Relaxed structures: Fd-3m Pd13Te3(111) on Fd-3m TiW(111) [bcc (111)]

1 cell of Pd13Te3(111) on 4 of TiW(111), with [01-1] along [10-1]; the film is strained by −0.5% and −0.5% in the plane and +0.7% along its normal. The learned potential PET-MAD placed the film on the substrate, for up to three pairs of terminations. DFT then relaxed up to 6 Å on each side of the interface, with the rest of the substrate held and the rest of the film rigid, and the same atoms of each slab alone.

The interface (52 Pd, 12 Te, 32 Ti and 32 W atoms), relaxed in r2SCAN+rVV10:
128
Lattice="8.9677 0 0 -4.4839 7.7663 0 0 0 40.96" pbc="T T F"
W 2.242 3.878 6.584
W 6.726 3.878 6.584
W 0 7.761 6.584
W 4.484 7.761 6.584
W 2.245 1.29 7.293
W 6.729 1.29 7.293
W 0.003 5.173 7.293
W 4.487 5.173 7.293
Ti 0.002 2.585 7.98
Ti 4.486 2.585 7.98
Ti -2.24 6.468 7.98
Ti 2.244 6.468 7.98
Ti -2.242 3.882 9.056
Ti 2.242 3.882 9.056
Ti -4.484 7.765 9.056
Ti 0 7.765 9.056
W 2.241 1.292 9.95
W 6.725 1.292 9.95
W -0.001 5.175 9.95
W 4.483 5.175 9.95
W -0.001 2.588 10.855
W 4.483 2.588 10.855
W -2.243 6.471 10.855
W 2.241 6.471 10.855
Ti 0 0 11.761
Ti 4.484 0 11.761
Ti -2.242 3.883 11.761
Ti 2.242 3.883 11.761
Ti 2.242 1.294 12.677
Ti 6.726 1.294 12.677
Ti 0 5.178 12.677
Ti 4.484 5.178 12.677
W 0 2.589 13.592
W 4.484 2.589 13.592
W -2.242 6.472 13.592
W 2.242 6.472 13.592
W 0 0 14.507
W 4.484 0 14.507
W -2.242 3.883 14.507
W 2.242 3.883 14.507
Ti 2.242 1.294 15.421
Ti 6.726 1.295 15.426
Ti -0.001 5.177 15.426
Ti 4.483 5.178 15.431
Ti -0.02 2.6 16.293
Ti 4.461 2.603 16.305
Ti -2.265 6.485 16.305
Ti 2.221 6.484 16.301
W 4.464 0.012 17.291
W 8.948 0.004 17.294
W 2.229 3.898 17.294
W 6.7 3.899 17.296
W 2.23 1.302 18.085
W 6.716 1.305 18.09
W -0.014 5.182 18.089
W 4.47 5.186 18.122
Ti -0.012 2.596 19.011
Ti 4.467 2.596 19.026
Ti -2.255 6.487 19.026
Ti 2.217 6.486 19.026
Ti 4.463 0.016 20.135
Ti 2.258 3.918 20.145
Ti 6.666 3.922 20.145
Ti 4.457 7.734 20.146
Pd 2.174 1.329 20.732
Pd 6.766 1.342 20.73
Pd -0.012 5.125 20.728
Pd 4.457 5.19 20.822
Pd 4.471 2.549 21.649
Pd -2.215 6.493 21.649
Pd 2.18 6.515 21.664
Te -0.012 2.601 21.815
Pd 2.292 3.926 22.744
Pd 6.652 3.918 22.749
Pd 4.479 7.706 22.745
Te 4.461 0.005 22.858
Pd 6.62 1.233 23.67
Pd 2.321 1.254 23.686
Te 4.467 5.189 23.684
Pd -0.007 5.289 23.672
Pd -0.027 2.597 24.343
Pd 4.471 2.784 24.504
Pd -2.417 6.389 24.503
Pd 2.393 6.38 24.522
Pd 4.478 0 25.54
Pd -0.008 0.142 25.606
Pd -2.147 3.829 25.612
Pd 2.111 3.813 25.603
Te 2.229 1.3 26.42
Te 6.713 1.299 26.418
Te -0.012 5.183 26.422
Pd 4.472 5.181 26.42
Pd 4.47 2.467 27.256
Pd -0.013 2.593 27.348
Pd -2.146 6.538 27.255
Pd 2.124 6.542 27.254
Pd 2.389 3.997 28.345
Pd 6.538 3.972 28.346
Pd 4.487 7.576 28.346
Pd 4.471 0.004 28.517
Pd 2.126 1.363 29.105
Pd 6.822 1.356 29.102
Pd -0.017 5.061 29.105
Te 4.471 5.181 29.188
Te -0.012 2.595 30.133
Pd 4.47 2.615 30.126
Pd -2.274 6.47 30.125
Pd 2.247 6.469 30.123
Te 4.474 0.006 31.003
Pd -0.009 0.114 31.232
Pd -2.165 3.837 31.232
Pd 2.137 3.84 31.232
Pd 4.47 5.186 31.712
Pd 2.411 1.202 31.797
Pd 6.537 1.199 31.793
Pd -0.016 5.39 31.795
Pd -0.013 2.6 32.883
Pd 4.472 2.697 33.048
Pd -2.341 6.437 33.045
Pd 2.309 6.435 33.045
Pd 4.466 0.014 33.624
Te 8.949 0.023 33.921
Te -2.242 3.894 33.92
Te 2.222 3.891 33.92
Pd 2.205 1.317 34.411
Pd 6.723 1.319 34.409
Pd -0.01 5.175 34.412
Pd 4.47 5.189 34.408

The strained slab of Fd-3m Pd13Te3(111) alone (52 Pd and 12 Te atoms), relaxed in r2SCAN+rVV10:
64
Lattice="8.9677 0 0 -4.4839 7.7663 0 0 0 26.88" pbc="T T F"
Pd 6.849 1.347 6.79
Pd 2.132 1.356 6.78
Pd 0.013 5.038 6.793
Pd 4.497 5.169 6.87
Te 0.006 2.58 7.35
Pd 4.494 2.478 7.478
Pd -2.142 6.516 7.479
Pd 2.153 6.519 7.492
Te 0.005 7.762 8.127
Pd 0.006 0 8.311
Pd -2.238 3.879 8.326
Pd 2.242 3.873 8.311
Te 4.473 5.179 9.34
Pd 2.358 1.222 9.461
Pd 6.613 1.231 9.468
Pd -0.005 5.301 9.47
Pd 0 2.584 9.887
Pd 4.481 2.806 10.196
Pd -2.435 6.358 10.195
Pd 2.426 6.361 10.213
Pd -0.008 7.765 11.038
Pd 0.004 0.153 11.23
Pd -2.115 3.804 11.22
Pd 2.106 3.795 11.229
Te 2.24 1.29 12.075
Te 6.723 1.289 12.073
Te -0.002 5.173 12.076
Pd 4.482 5.171 12.075
Pd 4.48 2.457 12.911
Pd -2.136 6.528 12.91
Pd 2.134 6.532 12.909
Pd -0.003 2.583 13.003
Pd 2.4 3.987 14
Pd 6.548 3.962 14.001
Pd 4.498 7.566 14.001
Pd -0.002 7.76 14.172
Pd 6.832 1.346 14.757
Pd 2.136 1.353 14.76
Pd -0.007 5.051 14.759
Te 4.481 5.171 14.843
Te -0.002 2.585 15.787
Pd 4.48 2.605 15.781
Pd -2.264 6.46 15.78
Pd 2.257 6.459 15.778
Te 0 7.762 16.657
Pd 0.001 0.104 16.887
Pd -2.155 3.827 16.887
Pd 2.147 3.83 16.887
Pd 6.548 1.189 17.448
Pd 4.48 5.176 17.367
Pd -0.006 5.38 17.45
Pd 2.421 1.192 17.451
Pd -0.003 2.59 18.538
Pd 4.482 2.687 18.703
Pd -2.331 6.427 18.7
Pd 2.319 6.425 18.7
Pd 4.476 0.004 19.279
Te 8.959 0.013 19.576
Te -2.232 3.884 19.575
Te 2.232 3.881 19.575
Pd 2.216 1.307 20.066
Pd 6.734 1.309 20.064
Pd 0 5.165 20.067
Pd 4.481 5.179 20.063

The interface (52 Pd, 12 Te, 32 Ti and 32 W atoms), relaxed in r2SCAN+rVV10:
128
Lattice="8.9677 0 0 -4.4839 7.7663 0 0 0 43.2" pbc="T T F"
Ti -2.238 3.881 7.585
Ti 2.245 3.881 7.585
Ti -4.48 7.764 7.585
Ti 0.004 7.764 7.585
W 2.247 1.287 8.582
W 6.731 1.287 8.582
W 0.005 5.17 8.582
W 4.489 5.17 8.582
W 0.003 2.584 9.277
W 4.487 2.584 9.277
W -2.239 6.467 9.277
W 2.245 6.467 9.277
Ti 0 0 10.252
Ti 4.484 0 10.252
Ti -2.242 3.883 10.252
Ti 2.242 3.883 10.252
Ti 2.242 1.294 11.196
Ti 6.726 1.294 11.196
Ti 0 5.177 11.196
Ti 4.484 5.177 11.196
W -0.001 2.588 12.089
W 4.483 2.588 12.089
W -2.243 6.471 12.089
W 2.241 6.471 12.089
W 0 0 12.998
W 4.484 0 12.998
W -2.242 3.883 12.998
W 2.242 3.883 12.998
Ti 2.242 1.294 13.913
Ti 6.726 1.294 13.913
Ti 0 5.178 13.913
Ti 4.484 5.178 13.913
Ti 0 2.589 14.829
Ti 4.484 2.589 14.829
Ti -2.242 6.472 14.829
Ti 2.242 6.472 14.829
W 0 0 15.744
W 4.484 0 15.744
W -2.242 3.883 15.744
W 2.242 3.883 15.744
W 2.252 1.288 16.644
W 6.735 1.29 16.644
W 0.009 5.174 16.65
W 4.495 5.174 16.644
Ti 0.013 2.584 17.545
Ti 4.494 2.585 17.544
Ti -2.229 6.466 17.542
Ti 2.255 6.466 17.546
Ti 4.484 0.012 18.532
Ti 8.954 0.01 18.532
Ti 2.239 3.887 18.535
Ti 6.717 3.88 18.533
W 2.242 1.302 19.365
W 6.724 1.298 19.395
W 0.001 5.179 19.359
W 4.48 5.178 19.366
W 0.01 2.59 20.219
W 4.482 2.592 20.226
W -2.235 6.47 20.241
W 2.249 6.467 20.22
Ti 4.53 0.032 21.367
Ti 8.915 0.035 21.37
Ti 6.722 3.829 21.369
Ti 2.242 3.888 21.368
Pd 2.243 1.212 22.008
Pd -0.071 5.22 22.006
Pd 4.561 5.228 22.009
Pd 6.713 1.3 22.126
Pd 0.055 2.618 22.915
Pd 4.415 2.636 22.933
Pd 2.245 6.408 22.918
Te -2.237 6.475 23.076
Pd 4.527 0.033 23.976
Pd 8.918 0.03 23.983
Pd 6.724 3.837 23.98
Te 2.218 3.892 24.096
Te 6.71 1.308 24.932
Pd 4.374 5.118 24.946
Pd 2.242 1.414 24.951
Pd 0.076 5.141 24.962
Pd -2.275 6.488 25.609
Pd -0.178 2.507 25.748
Pd 4.641 2.5 25.774
Pd 2.227 6.674 25.75
Pd 2.232 3.891 26.789
Pd -0.133 7.703 26.847
Pd -2.251 4.029 26.851
Pd -4.398 7.721 26.857
Te 2.226 1.306 27.673
Pd 6.71 1.304 27.671
Te -0.016 5.189 27.671
Te 4.467 5.188 27.669
Pd 0.093 2.661 28.507
Pd 4.362 2.665 28.506
Pd 2.224 6.356 28.507
Pd -2.259 6.482 28.6
Pd 4.628 0.121 29.597
Pd 8.776 0.095 29.597
Pd 6.726 3.699 29.597
Pd 2.226 3.894 29.768
Pd 2.222 1.185 30.356
Te 6.709 1.304 30.44
Pd 4.576 5.246 30.354
Pd -0.12 5.253 30.356
Pd -0.036 2.593 31.376
Pd 4.485 2.593 31.375
Te -2.258 6.484 31.384
Pd 2.225 6.504 31.378
Te 2.228 3.896 32.254
Pd -2.255 4.004 32.483
Pd -4.411 7.727 32.483
Pd -0.109 7.729 32.483
Pd 6.708 1.31 32.964
Pd 2.223 1.513 33.047
Pd 0.166 5.091 33.048
Pd 4.292 5.089 33.044
Pd -2.259 6.489 34.135
Pd -0.103 2.561 34.297
Pd 4.547 2.558 34.296
Pd 2.227 6.586 34.299
Pd 2.22 3.904 34.876
Te -0.004 0.017 35.172
Te 4.46 0.014 35.171
Te 6.704 3.912 35.173
Pd 2.228 1.299 35.663
Pd 6.709 1.313 35.66
Pd -0.04 5.206 35.662
Pd 4.478 5.209 35.66

The interface (52 Pd, 12 Te, 32 Ti and 32 W atoms), relaxed in r2SCAN+rVV10:
128
Lattice="8.9677 0 0 -4.4839 7.7663 0 0 0 40.96" pbc="T T F"
Ti -0.005 2.585 6.528
Ti 4.479 2.585 6.528
Ti -2.247 6.468 6.528
Ti 2.237 6.468 6.528
Ti -2.241 3.88 7.393
Ti 2.243 3.88 7.393
Ti -4.483 7.763 7.393
Ti 0.001 7.763 7.393
W 2.246 1.294 8.145
W 6.73 1.294 8.145
W 0.004 5.177 8.145
W 4.488 5.177 8.145
W -0.001 2.588 9.104
W 4.483 2.588 9.104
W -2.243 6.471 9.104
W 2.241 6.471 9.104
Ti 4.482 -0.001 10.046
Ti 8.966 -0.001 10.046
Ti 2.24 3.882 10.046
Ti 6.724 3.882 10.046
Ti 2.242 1.294 10.955
Ti 6.726 1.294 10.955
Ti 0 5.178 10.955
Ti 4.484 5.178 10.955
W 0 2.589 11.853
W 4.484 2.589 11.853
W -2.242 6.472 11.853
W 2.242 6.472 11.853
W 0 0 12.768
W 4.484 0 12.768
W -2.242 3.883 12.768
W 2.242 3.883 12.768
Ti 2.242 1.294 13.684
Ti 6.726 1.294 13.684
Ti 0 5.178 13.684
Ti 4.484 5.178 13.684
Ti 0 2.589 14.599
Ti 4.484 2.589 14.599
Ti -2.242 6.472 14.599
Ti 2.242 6.472 14.599
W 4.48 0.005 15.519
W 8.963 0.002 15.532
W 2.238 3.885 15.524
W 6.719 3.884 15.519
W 2.243 1.298 16.41
W 6.72 1.298 16.416
W -0.006 5.18 16.425
W 4.481 5.174 16.41
Ti -0.01 2.577 17.355
Ti 4.469 2.597 17.367
Ti -2.263 6.483 17.355
Ti 2.247 6.485 17.354
Ti 4.467 0.009 18.241
Ti 2.22 3.895 18.245
Ti 6.71 3.893 18.242
Ti 8.954 0.007 18.262
W 2.242 1.3 19.116
W 6.71 1.302 19.12
W -0.006 5.18 19.134
W 4.479 5.174 19.117
W -0.006 2.525 19.993
W 4.465 2.601 20.048
W -2.279 6.494 19.994
W 2.291 6.505 19.99
Pd -2.187 3.909 20.793
Pd 2.159 3.928 20.813
Pd 0.005 7.708 20.792
Pd -4.477 7.756 20.934
Pd 2.342 1.345 21.792
Pd 6.65 1.34 21.804
Pd 4.488 5.053 21.795
Te -0.017 5.19 21.973
Pd 0.018 2.584 22.725
Pd -2.276 6.485 22.717
Pd 2.257 6.458 22.721
Te 4.501 2.567 22.839
Te 8.936 0.018 23.679
Pd 4.474 0.107 23.777
Pd 2.361 3.815 23.782
Pd 6.615 3.828 23.774
Pd -0.01 5.171 24.489
Pd 2.043 1.182 24.585
Pd 6.892 1.193 24.603
Pd 4.478 5.405 24.586
Pd 4.479 2.585 25.571
Pd -0.006 2.707 25.65
Pd -2.153 6.417 25.645
Pd 2.127 6.407 25.645
Te 4.472 0.001 26.485
Te 2.23 3.885 26.483
Te 6.713 3.883 26.481
Pd 4.472 7.765 26.483
Pd 2.338 1.356 27.319
Pd 6.608 1.36 27.318
Pd 4.47 5.051 27.319
Pd -0.013 5.177 27.411
Pd 0.004 2.394 28.409
Pd -2.43 6.557 28.409
Pd 2.389 6.582 28.409
Pd 4.472 2.589 28.58
Pd -2.146 3.941 29.166
Pd 2.126 3.948 29.168
Pd -0.017 7.646 29.168
Te 4.471 7.765 29.252
Pd 2.21 1.288 30.188
Pd 6.731 1.288 30.187
Te -0.012 5.179 30.196
Pd 4.47 5.199 30.189
Te 4.474 2.591 31.066
Pd -0.009 2.699 31.295
Pd -2.165 6.422 31.295
Pd 2.137 6.424 31.295
Pd 8.954 0.005 31.775
Pd 4.468 0.208 31.858
Pd 2.411 3.786 31.86
Pd 6.538 3.784 31.856
Pd -0.013 5.184 32.946
Pd 2.143 1.256 33.108
Pd 6.793 1.253 33.108
Pd 4.472 5.281 33.111
Pd 4.466 2.599 33.688
Te -0.019 2.607 33.984
Te -2.242 6.478 33.983
Te 2.222 6.475 33.983
Pd 8.954 0.008 34.471
Pd -2.244 3.904 34.472
Pd 2.206 3.901 34.474
Pd -0.01 7.76 34.475
